Relaxed structures: Fm-3m Pd(100) on Ia-3 Lu2O3(110)

19 cells of Pd(100) on 2 of Lu2O3(110), with [01-2] along [1-1-1]; the film is strained by +2.4% and +0.4% in the plane and −2.1% along its normal. The learned potential PET-MAD placed the film on the substrate, for up to three pairs of terminations. DFT then relaxed up to 6 Å on each side of the interface, with the rest of the substrate held and the rest of the film rigid, and the same atoms of each slab alone.

The interface (Lu80O120Pd114), relaxed in r2SCAN+rVV10:
314
Lattice="8.8676 0 0 2.9559 16.721 0 0 0 43.2" pbc="T T F"
O 0.826 4.126 7.421
O 6.737 12.486 7.421
O 3.718 2.289 7.505
O 9.63 10.649 7.505
O 6.438 5.718 7.643
O 3.482 14.079 7.643
Lu 4.181 0.213 7.651
O 2.374 6.754 7.662
Lu 10.093 8.573 7.651
O 8.286 15.115 7.662
Lu 1.488 2.146 7.825
Lu 7.4 10.507 7.825
Lu 4.46 6.322 7.862
Lu 10.372 14.682 7.862
O 2.187 0.006 8.045
O 8.203 1.874 8.012
Lu 7.667 4.028 8.003
O 8.099 8.367 8.045
O 5.247 10.235 8.012
Lu 4.711 12.388 8.003
Lu 1.667 5.172 9.093
Lu 7.579 13.532 9.093
O 5.077 0.771 9.432
O 3.911 5.049 9.404
Lu 7.207 7.018 9.422
O 5.08 7.588 9.374
O 2.121 9.131 9.432
O 9.822 13.41 9.404
Lu 4.251 15.379 9.422
O 10.992 15.949 9.374
Lu 4.254 2.891 9.508
Lu 10.166 11.251 9.508
O 1.996 2.998 9.703
O 6.369 3.281 9.671
O 8.43 5.22 9.659
O 7.908 11.359 9.703
O 3.413 11.641 9.671
O 5.474 13.58 9.659
Lu 7.225 1.225 9.767
Lu 4.269 9.585 9.767
O 8.15 8.261 11.023
O 5.194 16.621 11.023
O 1.968 6.208 11.101
O 7.879 14.569 11.101
Lu 4.228 6.411 11.15
Lu 10.139 14.771 11.15
O 8.433 2.232 11.295
O 5.477 10.593 11.295
Lu 7.402 4.191 11.367
O 6.359 6.129 11.442
Lu 10.34 8.357 11.382
Lu 4.446 12.552 11.367
O 3.403 14.489 11.442
Lu 7.384 16.717 11.382
Lu 1.685 1.959 11.595
O 3.935 2.155 11.601
Lu 7.597 10.319 11.595
O 9.847 10.516 11.601
O 6.63 0.071 11.707
O 3.674 8.432 11.707
O 6.361 3.132 13.029
O 3.927 5.407 13.037
Lu 7.586 7.177 12.953
O 3.405 11.492 13.029
O 9.839 13.767 13.037
Lu 4.63 15.537 12.953
O 8.419 5.082 13.114
O 5.463 13.442 13.114
Lu 7.586 1.322 13.193
Lu 1.674 5.503 13.193
Lu 4.63 9.683 13.193
Lu 7.586 13.863 13.193
O 1.985 3.361 13.272
O 9.7 7.595 13.349
O 7.896 11.721 13.272
O 6.744 15.955 13.349
O 0.832 0.77 13.357
Lu 4.238 3.274 13.433
O 6.744 9.131 13.357
Lu 10.15 11.634 13.433
O 3.788 8.356 14.683
O 9.7 16.716 14.683
Lu 7.194 4.319 14.763
O 6.615 6.504 14.768
Lu 4.238 12.679 14.763
O 3.659 14.865 14.768
O 3.659 1.77 14.918
O 9.571 10.13 14.918
Lu 1.478 2.09 15.003
Lu 4.434 6.27 15.003
Lu 7.39 10.451 15.003
Lu 10.346 14.631 15.003
O 8.164 2.41 15.088
O 5.208 10.771 15.088
O 2.252 6.037 15.238
Lu 1.674 8.222 15.243
O 8.164 14.397 15.238
Lu 7.586 16.582 15.243
O 5.079 4.185 15.323
O 10.991 12.545 15.323
Lu 7.586 0.906 16.573
O 2.123 3.41 16.649
Lu 4.63 9.267 16.573
O 8.035 11.77 16.649
O 0.971 0.819 16.734
O 8.035 4.946 16.657
O 6.883 9.18 16.734
O 5.079 13.306 16.657
Lu 4.238 2.858 16.813
Lu 7.194 7.038 16.813
Lu 10.15 11.219 16.813
Lu 4.238 15.399 16.813
O 9.316 7.459 16.892
O 6.361 15.82 16.892
O 5.463 1.048 16.977
O 4.941 7.134 16.969
O 2.507 9.409 16.977
O 10.852 15.495 16.969
Lu 1.282 5.364 17.053
Lu 7.194 13.724 17.053
O 5.208 4.094 18.303
O 2.252 12.454 18.303
O 7.896 2.046 18.388
Lu 1.282 2.229 18.383
O 4.941 10.406 18.388
Lu 7.194 10.589 18.383
O 2.507 6.411 18.538
O 8.419 14.771 18.538
Lu 4.434 0 18.623
Lu 7.39 4.18 18.623
Lu 1.478 8.361 18.623
Lu 4.434 12.541 18.623
O 3.405 1.95 18.708
O 9.316 10.31 18.708
O 9.571 4.267 18.943
Lu 4.63 6.132 18.863
O 6.883 6.315 18.858
O 6.615 12.627 18.943
Lu 10.542 14.492 18.863
O 3.927 14.675 18.858
Lu 4.642 3.002 20.188
Lu 10.549 11.363 20.189
O 0.966 1.226 20.274
O 9.311 7.314 20.264
O 6.88 9.562 20.268
O 6.343 15.668 20.269
O 5.457 0.892 20.367
Lu 7.579 1.319 20.414
Lu 1.689 5.5 20.426
O 2.51 9.267 20.353
Lu 4.625 9.69 20.415
Lu 7.6 13.865 20.416
O 4.941 7.547 20.491
O 10.848 15.895 20.513
O 6.763 3.415 20.585
O 3.795 4.951 20.595
O 3.796 11.816 20.597
O 9.701 13.31 20.588
Lu 7.176 7.439 20.654
Lu 4.209 15.825 20.651
O 6.79 12.511 21.929
Lu 4.198 0.109 22.004
O 3.628 2.294 21.956
O 0.866 4.179 21.951
Lu 10.149 8.473 21.997
O 9.54 10.648 21.961
O 6.613 5.934 22.154
Lu 7.37 10.401 22.237
O 3.643 14.356 22.185
Lu 1.455 2.091 22.259
Lu 4.408 6.303 22.292
O 2.24 6.589 22.299
Lu 10.313 14.61 22.298
O 8.16 14.95 22.298
O 8.164 1.83 22.45
O 5.198 10.3 22.419
Lu 7.584 4.032 22.518
Lu 4.64 12.459 22.517
O 2.089 0.019 22.572
O 8.047 8.331 22.585
O 5.165 7.738 23.682
Lu 7.61 13.377 23.716
Lu 1.68 5.082 23.781
O 9.749 13.234 23.835
O 4.942 0.723 23.942
Lu 4.206 2.882 23.932
O 6.29 3.172 23.914
O 3.867 5.015 23.932
Lu 7.144 7.024 23.942
O 2.158 9.149 23.858
O 10.943 15.948 23.906
Lu 10.103 11.154 23.97
O 3.375 11.638 24.014
Lu 4.188 15.46 23.967
Lu 7.014 1.142 24.106
Lu 4.197 9.569 24.119
O 5.555 13.824 24.116
O 2.008 2.959 24.165
O 8.444 5.294 24.191
O 7.886 11.184 24.179
Pd 3.692 5.872 26.037
Pd 7.468 16.557 25.968
Pd 1.949 9.273 26.095
Pd 8.157 10.291 26.098
Pd 3.091 12.124 26.115
Pd 9.31 13.123 26.078
Pd 10.227 15.682 26.078
Pd 2.623 3.202 26.219
Pd 8.847 4.196 26.159
Pd 9.889 6.764 26.249
Pd 6.426 13.893 26.158
Pd 1.817 0.602 26.296
Pd 6.305 5.085 26.28
Pd 5.602 11.157 26.277
Pd 5.495 2.419 26.395
Pd 8.14 1.546 26.462
Pd 7.307 7.702 26.504
Pd 4.739 8.492 26.456
Pd 3.87 14.742 26.52
Pd 10.044 11.221 28.01
Pd 8.331 14.759 28.011
Pd 1.916 5.037 28.138
Pd 2.848 7.602 28.127
Pd 3.743 10.306 28.136
Pd 7.459 12.163 28.068
Pd 6.272 0.57 28.174
Pd 3.653 1.518 28.153
Pd 1 2.469 28.238
Pd 4.485 4.166 28.154
Pd 8.164 5.903 28.231
Pd 9.143 8.668 28.154
Pd 6.481 9.538 28.248
Pd 4.761 12.909 28.211
Pd 10.919 13.799 28.172
Pd 5.777 15.641 28.172
Pd 7.218 3.327 28.252
Pd 5.476 6.707 28.251
Pd 3.018 16.482 28.276
Pd 4.643 8.556 30.043
Pd 2.019 9.449 30.048
Pd 9.169 12.97 30.039
Pd 6.566 13.85 30.044
Pd 1.884 0.65 30.074
Pd 8.069 1.521 30.084
Pd 5.42 2.393 30.061
Pd 2.792 3.287 30.084
Pd 9.023 4.188 30.109
Pd 6.348 5.035 30.108
Pd 3.689 5.91 30.093
Pd 9.946 6.83 30.064
Pd 7.32 7.718 30.058
Pd 8.276 10.384 30.058
Pd 5.599 11.221 30.079
Pd 2.924 12.06 30.061
Pd 3.903 14.702 30.059
Pd 10.088 15.569 30.071
Pd 7.48 16.471 30.074
Pd 6.294 0.646 31.954
Pd 3.649 1.526 31.954
Pd 1.004 2.406 31.954
Pd 7.227 3.286 31.954
Pd 4.582 4.166 31.954
Pd 1.938 5.046 31.954
Pd 8.161 5.926 31.954
Pd 5.516 6.806 31.954
Pd 2.871 7.686 31.954
Pd 9.094 8.566 31.954
Pd 6.449 9.446 31.954
Pd 3.805 10.326 31.954
Pd 10.028 11.207 31.954
Pd 7.383 12.087 31.954
Pd 4.738 12.967 31.954
Pd 10.961 13.847 31.954
Pd 8.316 14.727 31.954
Pd 5.671 15.607 31.954
Pd 3.027 16.487 31.954
Pd 1.86 0.646 33.841
Pd 8.083 1.526 33.841
Pd 5.438 2.406 33.841
Pd 2.794 3.286 33.841
Pd 9.017 4.166 33.841
Pd 6.372 5.046 33.841
Pd 3.727 5.926 33.841
Pd 9.95 6.806 33.841
Pd 7.305 7.686 33.841
Pd 4.66 8.567 33.841
Pd 2.016 9.447 33.841
Pd 8.239 10.327 33.841
Pd 5.594 11.207 33.841
Pd 2.949 12.087 33.841
Pd 9.172 12.967 33.841
Pd 6.527 13.847 33.841
Pd 3.883 14.727 33.841
Pd 10.106 15.607 33.841
Pd 7.461 16.487 33.841
Pd 6.295 0.646 35.718
Pd 3.65 1.526 35.718
Pd 1.006 2.406 35.718
Pd 7.229 3.286 35.718
Pd 4.584 4.166 35.718
Pd 1.939 5.046 35.718
Pd 8.162 5.926 35.718
Pd 5.517 6.806 35.718
Pd 2.873 7.686 35.718
Pd 9.096 8.566 35.718
Pd 6.451 9.446 35.718
Pd 3.806 10.326 35.718
Pd 10.029 11.206 35.718
Pd 7.384 12.086 35.718
Pd 4.739 12.966 35.718
Pd 10.962 13.846 35.718
Pd 8.318 14.727 35.718
Pd 5.673 15.607 35.718
Pd 3.028 16.487 35.718

The strained slab of Fm-3m Pd(100) alone (Pd114), relaxed in r2SCAN+rVV10:
114
Lattice="8.8676 0 0 2.9559 16.721 0 0 0 23.04" pbc="T T F"
Pd 1.849 0.643 6.812
Pd 8.068 1.524 6.812
Pd 5.426 2.406 6.813
Pd 2.78 3.286 6.813
Pd 9.001 4.164 6.813
Pd 6.368 5.042 6.812
Pd 3.72 5.923 6.813
Pd 9.94 6.805 6.812
Pd 7.293 7.685 6.811
Pd 4.653 8.562 6.813
Pd 2.008 9.444 6.814
Pd 8.229 10.323 6.813
Pd 5.584 11.204 6.814
Pd 2.938 12.085 6.813
Pd 9.161 12.961 6.815
Pd 6.518 13.844 6.815
Pd 3.872 14.725 6.813
Pd 10.095 15.602 6.813
Pd 7.45 16.483 6.814
Pd 6.28 0.643 8.689
Pd 3.635 1.523 8.689
Pd 0.99 2.402 8.689
Pd 7.213 3.283 8.692
Pd 4.57 4.165 8.689
Pd 1.925 5.043 8.689
Pd 8.149 5.925 8.69
Pd 5.505 6.803 8.691
Pd 2.86 7.682 8.689
Pd 9.082 8.563 8.69
Pd 6.438 9.442 8.691
Pd 3.793 10.323 8.69
Pd 10.015 11.203 8.691
Pd 7.37 12.081 8.691
Pd 4.724 12.964 8.69
Pd 10.948 13.844 8.691
Pd 8.303 14.723 8.693
Pd 5.658 15.605 8.691
Pd 3.013 16.485 8.689
Pd 1.845 0.643 10.578
Pd 8.068 1.522 10.578
Pd 5.423 2.402 10.577
Pd 2.779 3.282 10.577
Pd 9.002 4.161 10.578
Pd 6.358 5.042 10.578
Pd 3.713 5.922 10.578
Pd 9.936 6.801 10.577
Pd 7.292 7.682 10.578
Pd 4.645 8.562 10.578
Pd 2.002 9.442 10.577
Pd 8.224 10.32 10.579
Pd 5.579 11.202 10.578
Pd 2.935 12.083 10.578
Pd 9.157 12.961 10.578
Pd 6.512 13.842 10.577
Pd 3.868 14.723 10.577
Pd 10.091 15.603 10.578
Pd 7.446 16.483 10.577
Pd 6.279 0.64 12.465
Pd 3.634 1.521 12.465
Pd 0.989 2.401 12.465
Pd 7.212 3.281 12.465
Pd 4.567 4.161 12.465
Pd 1.923 5.041 12.465
Pd 8.146 5.921 12.465
Pd 5.501 6.801 12.465
Pd 2.856 7.681 12.465
Pd 9.079 8.561 12.465
Pd 6.434 9.441 12.465
Pd 3.79 10.321 12.465
Pd 10.012 11.201 12.465
Pd 7.368 12.081 12.465
Pd 4.723 12.961 12.465
Pd 10.946 13.841 12.465
Pd 8.301 14.721 12.465
Pd 5.656 15.601 12.465
Pd 3.012 16.481 12.465
Pd 1.845 0.641 14.352
Pd 8.068 1.521 14.352
Pd 5.423 2.401 14.352
Pd 2.779 3.281 14.352
Pd 9.001 4.161 14.352
Pd 6.357 5.041 14.352
Pd 3.712 5.921 14.352
Pd 9.935 6.801 14.352
Pd 7.29 7.681 14.352
Pd 4.645 8.561 14.352
Pd 2.001 9.441 14.352
Pd 8.224 10.321 14.352
Pd 5.579 11.201 14.352
Pd 2.934 12.081 14.352
Pd 9.157 12.961 14.352
Pd 6.512 13.841 14.352
Pd 3.868 14.722 14.352
Pd 10.091 15.602 14.352
Pd 7.446 16.482 14.352
Pd 6.28 0.64 16.229
Pd 3.635 1.52 16.229
Pd 0.991 2.401 16.229
Pd 7.214 3.28 16.229
Pd 4.569 4.161 16.229
Pd 1.924 5.041 16.229
Pd 8.147 5.921 16.229
Pd 5.502 6.801 16.229
Pd 2.858 7.681 16.229
Pd 9.08 8.561 16.229
Pd 6.436 9.441 16.229
Pd 3.791 10.321 16.229
Pd 10.014 11.201 16.229
Pd 7.369 12.081 16.229
Pd 4.724 12.961 16.229
Pd 10.947 13.841 16.229
Pd 8.303 14.721 16.229
Pd 5.658 15.601 16.229
Pd 3.013 16.481 16.229

The interface (Lu80O120Pd114), relaxed in r2SCAN+rVV10:
314
Lattice="8.8676 0 0 2.9559 16.721 0 0 0 43.2" pbc="T T F"
O 4.967 0.748 7.437
O 5.231 7.742 7.438
O 2.011 9.109 7.437
O 11.143 16.103 7.438
Lu 1.667 4.94 7.51
O 3.803 4.956 7.515
Lu 7.579 13.3 7.51
O 9.715 13.316 7.515
O 8.43 5.33 7.605
O 5.474 13.69 7.605
Lu 4.214 2.812 7.702
Lu 7.16 7.018 7.722
Lu 10.126 11.172 7.702
Lu 4.204 15.379 7.722
O 1.951 2.932 7.779
O 6.278 3.157 7.829
O 7.863 11.293 7.779
O 3.322 11.518 7.829
Lu 7.052 1.133 7.882
Lu 4.097 9.493 7.882
Lu 4.241 6.384 9.016
O 8.125 8.266 9.047
Lu 10.153 14.745 9.016
O 5.17 16.627 9.047
O 1.949 6.173 9.177
O 7.861 14.533 9.177
O 8.403 2.188 9.332
Lu 7.43 4.136 9.267
O 5.447 10.548 9.332
Lu 4.474 12.496 9.267
O 6.373 6.112 9.445
Lu 10.312 8.334 9.35
O 3.417 14.472 9.445
Lu 7.356 16.694 9.35
Lu 1.635 1.945 9.648
Lu 7.547 10.306 9.648
O 6.568 0.085 9.707
O 3.904 2.103 9.692
O 3.612 8.445 9.707
O 9.816 10.463 9.692
O 3.954 5.439 11.03
Lu 7.58 7.152 11.009
O 9.866 13.799 11.03
Lu 4.625 15.513 11.009
O 6.369 3.146 11.057
O 3.413 11.507 11.057
Lu 7.564 1.327 11.22
O 8.422 5.077 11.151
Lu 1.678 5.506 11.242
Lu 4.608 9.688 11.22
O 5.466 13.438 11.151
Lu 7.59 13.867 11.242
O 1.973 3.367 11.31
O 7.885 11.727 11.31
O 0.82 0.745 11.407
O 9.675 7.6 11.393
O 6.732 9.106 11.407
O 6.719 15.96 11.393
Lu 4.249 3.291 11.458
Lu 10.161 11.652 11.458
O 3.788 8.356 12.732
O 9.7 16.716 12.732
Lu 7.194 4.319 12.811
O 6.615 6.504 12.816
Lu 4.238 12.679 12.811
O 3.659 14.865 12.816
O 3.659 1.77 12.966
O 9.571 10.13 12.966
Lu 1.478 2.09 13.051
O 8.164 2.41 13.136
Lu 4.434 6.27 13.051
Lu 7.39 10.451 13.051
O 5.208 10.771 13.136
Lu 10.346 14.631 13.051
O 2.252 6.037 13.286
Lu 1.674 8.222 13.291
O 8.164 14.397 13.286
Lu 7.586 16.582 13.291
O 5.079 4.185 13.371
O 10.991 12.545 13.371
Lu 7.586 0.906 14.621
Lu 4.63 9.267 14.621
O 2.123 3.41 14.697
O 8.035 4.946 14.706
O 8.035 11.77 14.697
O 5.079 13.306 14.706
O 0.971 0.819 14.782
O 6.883 9.18 14.782
Lu 4.238 2.858 14.861
Lu 7.194 7.038 14.861
O 9.316 7.459 14.94
Lu 10.15 11.219 14.861
Lu 4.238 15.399 14.861
O 6.361 15.82 14.94
O 5.463 1.048 15.025
O 4.941 7.134 15.017
O 2.507 9.409 15.025
O 10.852 15.495 15.017
Lu 1.282 5.364 15.101
Lu 7.194 13.724 15.101
O 7.896 2.046 16.437
Lu 1.282 2.229 16.431
O 5.208 4.094 16.352
O 4.941 10.406 16.437
Lu 7.194 10.589 16.431
O 2.252 12.454 16.352
O 2.507 6.411 16.587
O 8.419 14.771 16.587
Lu 4.434 0 16.672
Lu 7.39 4.18 16.672
Lu 1.478 8.361 16.672
Lu 4.434 12.541 16.672
O 3.405 1.95 16.756
O 9.316 10.31 16.756
Lu 4.63 6.132 16.912
O 6.883 6.315 16.907
Lu 10.542 14.492 16.912
O 3.927 14.675 16.907
O 9.571 4.267 16.991
O 6.615 12.627 16.991
Lu 4.63 2.997 18.242
Lu 10.542 11.357 18.242
O 0.971 1.226 18.326
O 9.316 7.312 18.318
O 6.883 9.587 18.326
O 6.361 15.672 18.318
O 5.463 0.901 18.403
O 2.507 9.262 18.403
Lu 7.586 1.322 18.482
Lu 1.674 5.503 18.482
Lu 4.63 9.683 18.482
Lu 7.586 13.863 18.482
O 6.744 3.414 18.638
O 3.788 4.951 18.646
O 4.941 7.541 18.561
O 3.788 11.775 18.638
O 9.7 13.311 18.646
O 10.852 15.902 18.561
Lu 7.194 7.454 18.722
Lu 4.238 15.814 18.722
O 0.825 4.173 19.965
Lu 10.141 8.501 20.047
O 9.574 10.674 20.047
O 6.735 12.535 19.967
Lu 4.231 0.138 20.05
O 3.669 2.317 20.056
O 6.615 5.946 20.222
O 3.654 14.32 20.22
Lu 1.484 2.081 20.281
Lu 4.438 6.278 20.277
Lu 7.39 10.443 20.277
Lu 10.346 14.635 20.282
O 2.257 6.598 20.355
O 8.164 14.954 20.366
Lu 7.598 4.032 20.516
O 5.203 10.222 20.525
Lu 4.637 12.413 20.511
O 8.168 1.841 20.552
O 8.017 8.348 20.616
O 5.064 16.716 20.588
O 5.093 0.778 21.949
Lu 1.701 5.106 21.857
O 2.135 9.147 21.936
Lu 7.606 13.452 21.862
O 3.937 5.001 21.97
O 5.064 7.592 21.973
O 9.843 13.355 21.979
O 10.957 15.922 21.985
Lu 4.274 2.883 22.1
Lu 10.166 11.232 22.102
O 2.023 2.972 22.223
O 6.407 3.263 22.208
Lu 7.179 7.022 22.162
O 7.949 11.317 22.206
O 3.423 11.673 22.205
Lu 4.224 15.428 22.153
O 8.423 5.21 22.277
O 5.459 13.622 22.258
Lu 7.216 1.172 22.428
Lu 4.273 9.587 22.395
O 2.281 0.059 23.414
O 8.153 8.322 23.51
O 2.036 6.311 23.55
Lu 4.194 6.455 23.605
O 7.922 14.602 23.608
Lu 10.111 14.756 23.635
O 5.548 10.711 23.683
Lu 7.448 4.171 23.821
Lu 10.324 8.325 23.81
Lu 4.491 12.581 23.805
Lu 7.36 16.652 23.816
O 8.467 2.24 23.854
O 6.226 5.9 23.936
Lu 1.747 1.952 24.028
Lu 7.601 10.26 23.988
O 3.328 14.385 24.001
O 3.969 2.189 24.133
O 9.813 10.5 24.103
O 6.561 0.042 24.193
O 3.624 8.479 24.19
Pd 7.559 2.103 26.02
Pd 4.742 2.92 25.959
Pd 5.762 5.585 26.025
Pd 3.324 15.222 26.036
Pd 4.033 9.115 26.105
Pd 10.192 10.091 26.141
Pd 8.518 13.502 26.129
Pd 2.996 6.4 26.213
Pd 6.665 8.241 26.229
Pd 2.327 12.628 26.178
Pd 5.909 14.354 26.225
Pd 9.479 16.147 26.179
Pd 2.111 3.809 26.279
Pd 8.447 4.727 26.336
Pd 9.258 7.336 26.31
Pd 5 11.737 26.337
Pd 3.829 0.291 26.446
Pd 1.246 1.146 26.506
Pd 7.58 10.916 26.523
Pd 6.524 3.788 28.009
Pd 8.265 0.244 28.133
Pd 5.723 1.24 28.089
Pd 3.999 4.703 28.068
Pd 4.837 7.294 28.081
Pd 2.224 8.268 28.093
Pd 3.129 10.834 28.116
Pd 4.063 13.484 28.145
Pd 10.329 14.408 28.086
Pd 3.053 2.134 28.206
Pd 9.182 2.947 28.205
Pd 1.314 5.598 28.217
Pd 7.452 6.441 28.165
Pd 8.46 9.081 28.192
Pd 5.724 9.889 28.173
Pd 9.43 11.822 28.173
Pd 6.728 12.701 28.233
Pd 7.732 15.252 28.161
Pd 5 16.032 28.205
Pd 3.879 0.314 30.023
Pd 1.21 1.161 30.031
Pd 7.425 2.061 30.043
Pd 4.817 2.958 30.04
Pd 8.333 4.697 30.036
Pd 5.71 5.557 30.038
Pd 3.101 6.466 30.035
Pd 9.311 7.347 30.05
Pd 3.978 9.079 30.045
Pd 10.231 9.996 30.048
Pd 7.582 10.861 30.026
Pd 4.929 11.713 30.038
Pd 9.466 16.157 30.046
Pd 2.155 3.837 30.058
Pd 6.633 8.193 30.053
Pd 2.312 12.623 30.053
Pd 8.549 13.525 30.065
Pd 5.875 14.382 30.082
Pd 3.213 15.24 30.061
Pd 8.289 0.299 31.93
Pd 5.644 1.179 31.93
Pd 3 2.059 31.93
Pd 9.223 2.939 31.93
Pd 6.578 3.819 31.93
Pd 3.933 4.699 31.93
Pd 1.288 5.579 31.93
Pd 7.511 6.459 31.93
Pd 4.866 7.339 31.93
Pd 2.222 8.219 31.93
Pd 8.445 9.099 31.93
Pd 5.8 9.979 31.93
Pd 3.155 10.859 31.93
Pd 9.378 11.739 31.93
Pd 6.733 12.619 31.93
Pd 4.089 13.499 31.93
Pd 10.312 14.38 31.93
Pd 7.667 15.26 31.93
Pd 5.022 16.14 31.93
Pd 3.855 0.299 33.817
Pd 1.211 1.179 33.817
Pd 7.434 2.059 33.817
Pd 4.789 2.939 33.817
Pd 2.144 3.819 33.817
Pd 8.367 4.699 33.817
Pd 5.722 5.579 33.817
Pd 3.078 6.459 33.817
Pd 9.3 7.339 33.817
Pd 6.656 8.219 33.817
Pd 4.011 9.1 33.817
Pd 10.234 9.979 33.817
Pd 7.589 10.86 33.817
Pd 4.944 11.74 33.817
Pd 2.3 12.62 33.817
Pd 8.523 13.5 33.817
Pd 5.878 14.38 33.817
Pd 3.233 15.26 33.817
Pd 9.456 16.14 33.817
Pd 8.29 0.299 35.694
Pd 5.646 1.179 35.694
Pd 3.001 2.059 35.694
Pd 9.224 2.939 35.694
Pd 6.579 3.819 35.694
Pd 3.934 4.699 35.694
Pd 1.29 5.579 35.694
Pd 7.513 6.459 35.694
Pd 4.868 7.339 35.694
Pd 2.223 8.219 35.694
Pd 8.446 9.099 35.694
Pd 5.801 9.979 35.694
Pd 3.157 10.859 35.694
Pd 9.38 11.739 35.694
Pd 6.735 12.619 35.694
Pd 4.09 13.499 35.694
Pd 10.313 14.379 35.694
Pd 7.668 15.259 35.694
Pd 5.023 16.14 35.694
